Relaxed surfaces of Mg3Bi2O10H4 (Cm)

Miller indices refer to the conventional cell with roughly a = 5.4 Å, b = 15.8 Å, c = 5.0 Å, beta = 111.0°. A slab's termination, or an adsorbate's site, needn't be the most stable one. Unless it was free, the lattice is the bulk crystal's, which may come from another functional.

A (001) slab (6 Bi, 12 H, 9 Mg and 30 O atoms), relaxed in r2SCAN+rVV10 with the first 19 atoms held:
57
Lattice="5.5103 0 0 2.7552 7.9621 0 0 0 27.939" pbc="T T F"
H 2.639 1.619 11.896
H 5.394 6.343 11.896
O 5.376 0 12.921
O 2.578 1.623 12.918
O 5.279 3.202 12.932
O 2.524 4.76 12.932
O 5.334 6.339 12.918
Mg 1.611 3.188 13.944
Mg 4.366 4.774 13.944
Mg 1.655 0 14.019
Bi 4.488 1.613 13.958
Bi 7.243 6.349 13.958
O 3.499 0 14.917
O 0.754 1.618 15.014
O 3.432 3.171 15.024
O 6.188 4.791 15.024
O 3.509 6.344 15.014
H 3.417 3.132 16.043
H 6.172 4.83 16.043
H 4.528 1.746 7.268
H 7.284 6.217 7.268
O 1.767 0 8.179
O 4.457 1.631 8.222
O 7.212 6.331 8.222
O 1.665 3.21 8.297
O 4.42 4.752 8.297
Mg 3.56 0 9.334
Bi 0.922 1.622 9.276
Mg 3.499 3.212 9.288
Mg 6.254 4.75 9.288
Bi 3.677 6.34 9.276
O 5.419 0 10.187
O 2.691 1.588 10.343
O 5.446 6.374 10.343
O 5.319 3.13 10.367
O 2.564 4.832 10.367
H 5.313 3.096 11.385
H 2.558 4.866 11.385
H 0.754 1.599 16.573
H 3.509 6.363 16.573
O 3.48 0 17.563
O 0.704 1.609 17.596
O 3.347 3.231 17.593
O 6.102 4.731 17.593
O 3.459 6.353 17.596
Bi 2.614 1.598 18.613
Mg 5.198 3.169 18.579
Mg 2.443 4.793 18.579
Bi 5.369 6.364 18.613
Mg 5.264 0 18.773
O 1.622 0 19.64
O 4.353 1.643 19.65
O 7.109 6.319 19.65
O 1.505 3.177 19.702
O 4.26 4.785 19.702
H 1.496 3.055 20.657
H 4.251 4.907 20.657

A (010) slab (4 Bi, 8 H, 6 Mg and 20 O atoms), relaxed in r2SCAN+rVV10:
38
Lattice="5.0476 0 0 -2.1029 5.0933 0 0 0 28.8261" pbc="T T F"
O 0.126 1.841 7.27
H 1.028 2.299 7.312
O 2.436 3.066 7.366
Mg 2.787 4.999 7.515
Bi 3.808 2.557 8.782
O -0.836 4.609 8.821
H 2.602 0.031 8.915
O 3.574 0.419 8.918
O 0.176 2.068 10.312
Mg 0.079 0.026 10.49
O 2.691 3.056 10.528
Bi -0.925 2.665 12.025
O -0.648 4.715 12.02
H 2.895 0.178 12.084
O 3.866 0.501 12.11
H 1.435 2.483 13.541
Mg 0.172 0.001 13.634
O 0.487 2.105 13.573
O 2.899 3.013 13.636
O 3.95 0.467 15.19
Mg -0.879 2.548 15.192
O -0.565 4.652 15.253
H 0.383 5.03 15.286
H 1.843 2.725 16.742
O 2.815 3.048 16.716
Bi 0.126 0.119 16.802
O 0.403 2.169 16.807
O 3.742 0.509 18.298
Mg -0.973 2.573 18.336
O -0.875 4.615 18.514
H 1.55 2.578 19.911
O 2.523 2.965 19.908
Bi 4.86 0.01 20.044
O 0.216 2.063 20.006
Mg 3.838 2.453 21.311
O 3.487 0.519 21.46
H -0.024 4.845 21.514
O -0.925 4.388 21.556

A (021) slab (6 Bi, 12 H, 9 Mg and 30 O atoms), relaxed in r2SCAN+rVV10 with the first 25 atoms held:
57
Lattice="5.5103 0 0 -0.8288 9.2284 0 0 0 28.4913" pbc="T T F"
O -0.075 5.376 11.557
O 5.334 1.28 12.135
Mg 3.537 8.64 12.229
O 2.604 6.711 12.351
H -0.116 4.594 12.892
Bi 1.732 0.763 13.038
O 2.621 2.679 12.959
H 2.588 6.161 13.21
O -0.152 8.108 13.17
O -0.177 4.081 13.777
O 3.509 0.225 13.947
Mg 4.41 2.124 13.906
H -0.167 7.627 14.069
O 2.524 5.436 14.587
O 0.744 1.67 14.681
Bi 1.732 3.546 14.669
H 2.639 8.67 15.281
O -0.231 6.781 15.375
Mg 4.366 4.913 15.453
O 3.509 3.017 15.583
O 2.578 8.15 16.161
Mg 1.611 6.281 16.254
O 0.677 4.352 16.377
H 3.468 2.236 16.918
O 0.694 0.32 16.984
H 1.726 4.132 7.203
O 4.604 2.252 7.407
O 1.718 3.673 8.048
Mg 0.747 1.917 8.398
O 4.53 5.075 8.866
Bi 3.68 3.087 8.968
H 1.77 7.074 8.974
O 2.433 1.346 9.194
O 1.697 6.486 9.734
Mg 0.798 4.534 9.9
O -0.09 2.677 10.031
H 2.505 0.823 10.061
O 2.664 4.076 10.571
Bi 3.684 5.931 10.621
O 4.436 7.801 10.564
H -0.117 1.851 11.285
O 1.691 9.142 11.35
Mg 0.761 7.29 11.458
Bi 4.511 7.663 17.063
H 0.704 3.8 17.24
O 3.422 5.725 17.207
O 3.443 1.735 17.806
O 0.73 7.061 17.942
Mg 1.633 8.886 18.006
H 3.491 5.361 18.095
O 0.757 3.035 18.592
Bi 5.339 1.215 18.71
O 3.505 8.533 18.745
Mg 2.409 2.31 19.401
O 1.53 0.581 19.646
O 4.099 1.949 20.394
H 4.055 1.293 21.099

A (11-1) slab (12 Bi, 24 H, 18 Mg and 60 O atoms), relaxed in r2SCAN+rVV10 with the first 44 atoms held:
114
Lattice="8.4253 0 0 -2.344 11.5307 0 0 0 27.1461" pbc="T T F"
O 2.35 1.622 11.444
O 1.178 7.387 11.444
Mg 5.992 0.31 11.488
Mg 4.82 6.076 11.488
O -0.027 4.884 11.558
O -1.199 10.649 11.558
O 5.407 2.192 12.212
H -0.069 4.061 12.159
O 4.235 7.957 12.212
H -1.241 9.826 12.159
Mg 0.566 1.008 12.321
O 2.997 5.459 12.333
Mg -0.606 6.773 12.321
O 1.825 11.225 12.333
Bi 3.593 1.536 13.073
O -0.023 2.852 13.139
Bi 2.421 7.301 13.073
O -1.195 8.617 13.139
O 7.227 0.315 13.19
O 6.055 6.081 13.19
H 2.982 4.23 13.273
H 1.81 9.995 13.273
Bi 6.641 2.155 13.927
O 2.958 3.436 13.919
Bi 5.469 7.921 13.927
O 1.786 9.201 13.919
O 1.775 0.96 14.094
H 6.042 4.852 14.13
O 0.603 6.725 14.094
H 4.87 10.617 14.13
H 1.807 0.151 14.715
H 0.635 5.917 14.715
O 4.794 1.619 14.819
Mg 1.163 2.842 14.848
O 6.027 4.059 14.779
O 3.622 7.384 14.819
Mg -0.009 8.608 14.848
O 4.855 9.825 14.779
Mg 4.19 3.369 15.702
O 0.548 4.681 15.658
Mg 3.018 9.135 15.702
O -0.624 10.446 15.658
O 7.769 2.178 15.772
O 6.597 7.943 15.772
H -0.586 8.187 5.888
O -0.927 8.423 6.749
O 2.582 3.534 6.923
O 2.148 2.326 7.238
O 1.785 10.071 7.219
Mg 6.01 7.737 7.781
O 4.923 10.935 8.02
O 6.055 5.752 8.089
Mg 0.12 9.407 8.095
O 4.085 8.167 8.181
H 1.849 0.571 8.331
Mg 1.102 3.595 8.435
Bi 3.13 10.018 8.646
Bi 4.208 4.658 8.691
H 3.764 7.448 8.841
O 0.651 5.511 8.91
O -0.492 11.322 8.904
O 7.761 3.031 9.023
H 4.85 1.192 9.139
O -1.55 8.857 9.212
O 4.774 0.414 9.702
Bi 7.285 4.929 9.663
O 3.52 6.26 9.734
Bi 6.025 10.622 9.747
O 1.331 9.426 9.826
H 7.78 1.823 9.911
O 2.469 3.673 9.866
H 6.761 7.631 10.153
O 5.414 4.341 10.396
H 2.532 2.895 10.501
H 1.35 8.637 10.463
O 4.169 10.068 10.523
O 7.847 1.008 10.564
Mg 1.809 5.562 10.638
O 6.657 6.78 10.677
Mg 0.684 11.268 10.667
H 7.658 1.326 16.339
H 6.456 7.142 16.382
Mg 7.168 4.128 16.514
O 1.215 8.577 16.452
Mg 6.008 9.811 16.524
O 2.357 2.769 16.556
O 3.781 5.147 16.704
O 2.349 11.079 16.654
H 1.246 7.714 17.01
O 7.575 0.081 17.246
O 5.51 3.179 17.304
Bi 1.829 4.625 17.276
O 6.477 5.926 17.418
O 4.243 9.008 17.362
Bi 0.497 10.409 17.442
H 2.196 1.514 17.661
H 5.656 2.307 17.68
O 1.221 6.546 17.809
O 2.074 0.741 18.284
O -0.128 4.164 18.346
O -1.224 9.692 18.279
Bi 3.63 10.694 18.321
Bi 4.808 5.14 18.548
H 4.205 7.821 18.473
Mg -0.504 6.275 18.653
Mg -2.002 11.45 18.851
H 0.029 3.532 19.054
O 1.796 10.022 19.094
O 2.638 4.696 19.209
O 4.035 7.117 19.17
Mg 2.162 6.69 19.543
O 4.748 11.22 19.902
O 0.367 6.764 20.325
H 0.032 7.228 21.09
